Relaxed structures: Fm-3m VN(100) on I41/a BaWO4(001)

4 cells of VN(100) on 1 of BaWO4(001), with [01-1] along [100]; the film is strained by −3.2% and −3.2% in the plane and +2.1% along its normal. The learned potential PET-MAD placed the film on the substrate, for up to three pairs of terminations. DFT then relaxed up to 6 Å on each side of the interface, with the rest of the substrate held and the rest of the film rigid, and the same atoms of each slab alone.

The interface (6 Ba, 24 N, 24 O, 24 V and 6 W atoms), relaxed in r2SCAN+rVV10:
84
Lattice="5.609 0 0 0 5.609 0 0 0 44.8" pbc="T T F"
O 4.385 2.014 7.234
O 1.208 3.602 7.234
W 5.605 2.802 8.239
Ba 2.805 5.607 8.155
O 0.81 1.493 9.174
O 4.795 4.106 9.185
O 3.533 1.507 10.31
O 2.076 4.098 10.309
Ba 0.001 0 11.296
W 2.805 2.803 11.298
O 1.509 2.088 12.296
O 4.1 3.521 12.296
O 4.1 0.717 13.436
O 1.509 4.892 13.436
W 2.804 0 14.436
Ba 0 2.804 14.436
O 2.088 1.295 15.436
O 3.521 4.314 15.436
O 4.892 1.295 16.576
O 0.717 4.314 16.576
W 0 0 17.576
Ba 2.804 2.804 17.576
O 1.295 0.717 18.576
O 4.314 4.892 18.576
O 4.314 2.088 19.716
O 1.295 3.521 19.716
Ba 2.804 0.001 20.698
W 0 2.805 20.716
O 0.745 1.518 21.707
O 4.863 4.092 21.707
O 3.643 1.545 22.784
O 1.965 4.067 22.78
W 2.803 2.806 23.739
Ba 5.608 0 23.864
O 1.615 1.962 24.756
O 3.985 3.654 24.761
N 5.603 5.606 26.746
N 2.798 5.606 26.825
N 5.603 2.801 26.993
V 1.41 1.394 27.134
N 2.798 2.801 27.098
V 4.186 4.209 27.13
V 4.199 1.364 27.227
V 1.395 4.236 27.226
V 5.601 5.606 28.923
V 5.603 2.803 29.038
V 2.799 5.607 28.969
V 2.797 2.802 29.103
N 1.391 1.387 29.154
N 4.207 1.384 29.174
N 1.389 4.22 29.173
N 4.203 4.215 29.152
N 2.796 2.799 31.229
N 5.603 2.801 31.209
N 2.8 5.606 31.18
N 5.6 5.603 31.169
V 1.388 1.378 31.412
V 4.213 1.376 31.407
V 1.389 4.226 31.405
V 4.203 4.21 31.412
N 1.396 1.4 33.356
N 4.201 1.4 33.356
V 2.798 2.803 33.356
V 5.603 2.803 33.356
N 1.396 4.205 33.356
N 4.201 4.205 33.356
V 2.798 5.607 33.356
V 5.603 5.607 33.356
N 2.799 2.798 35.414
N 5.604 2.798 35.414
N 2.799 5.602 35.414
N 5.604 5.602 35.414
V 1.395 1.395 35.592
V 4.2 1.395 35.592
V 1.395 4.2 35.592
V 4.2 4.2 35.592
V 2.801 0.001 37.392
V 5.605 0.001 37.392
V 2.801 2.805 37.392
V 5.605 2.805 37.392
N 1.401 1.404 37.675
N 4.205 1.404 37.675
N 1.401 4.208 37.675
N 4.205 4.208 37.675

The strained slab of Fm-3m VN(100) alone (24 N and 24 V atoms), relaxed in r2SCAN+rVV10:
48
Lattice="5.609 0 0 0 5.609 0 0 0 24" pbc="T T F"
N 0.033 2.688 6.558
N 2.838 2.688 6.558
N 0.033 5.492 6.557
N 2.838 5.492 6.558
V 1.435 1.285 6.872
V 4.241 1.286 6.872
V 1.436 4.091 6.872
V 4.24 4.09 6.872
V 0.036 2.687 8.682
V 2.839 2.685 8.682
V 0.034 5.489 8.682
V 2.84 5.491 8.682
N 1.436 1.284 8.845
N 4.241 1.284 8.844
N 1.437 4.089 8.844
N 4.241 4.089 8.845
N 0.037 2.682 10.869
N 2.843 2.682 10.869
N 0.038 5.487 10.869
N 2.842 5.487 10.869
V 1.437 1.284 11.083
V 4.242 1.284 11.083
V 1.437 4.089 11.083
V 4.241 4.089 11.083
N 1.445 1.274 13.031
N 4.25 1.274 13.031
V 0.043 2.676 13.031
V 2.847 2.676 13.031
N 1.445 4.079 13.031
N 4.25 4.079 13.031
V 0.043 5.481 13.031
V 2.847 5.481 13.031
N 0.043 2.671 15.09
N 2.848 2.671 15.09
N 0.043 5.476 15.09
N 2.848 5.476 15.09
V 1.444 1.269 15.267
V 4.249 1.269 15.267
V 1.444 4.074 15.267
V 4.249 4.074 15.267
V 0.045 2.679 17.067
V 2.85 2.679 17.067
V 0.045 5.484 17.067
V 2.85 5.484 17.067
N 1.449 1.278 17.35
N 4.254 1.278 17.35
N 1.449 4.082 17.35
N 4.254 4.082 17.35
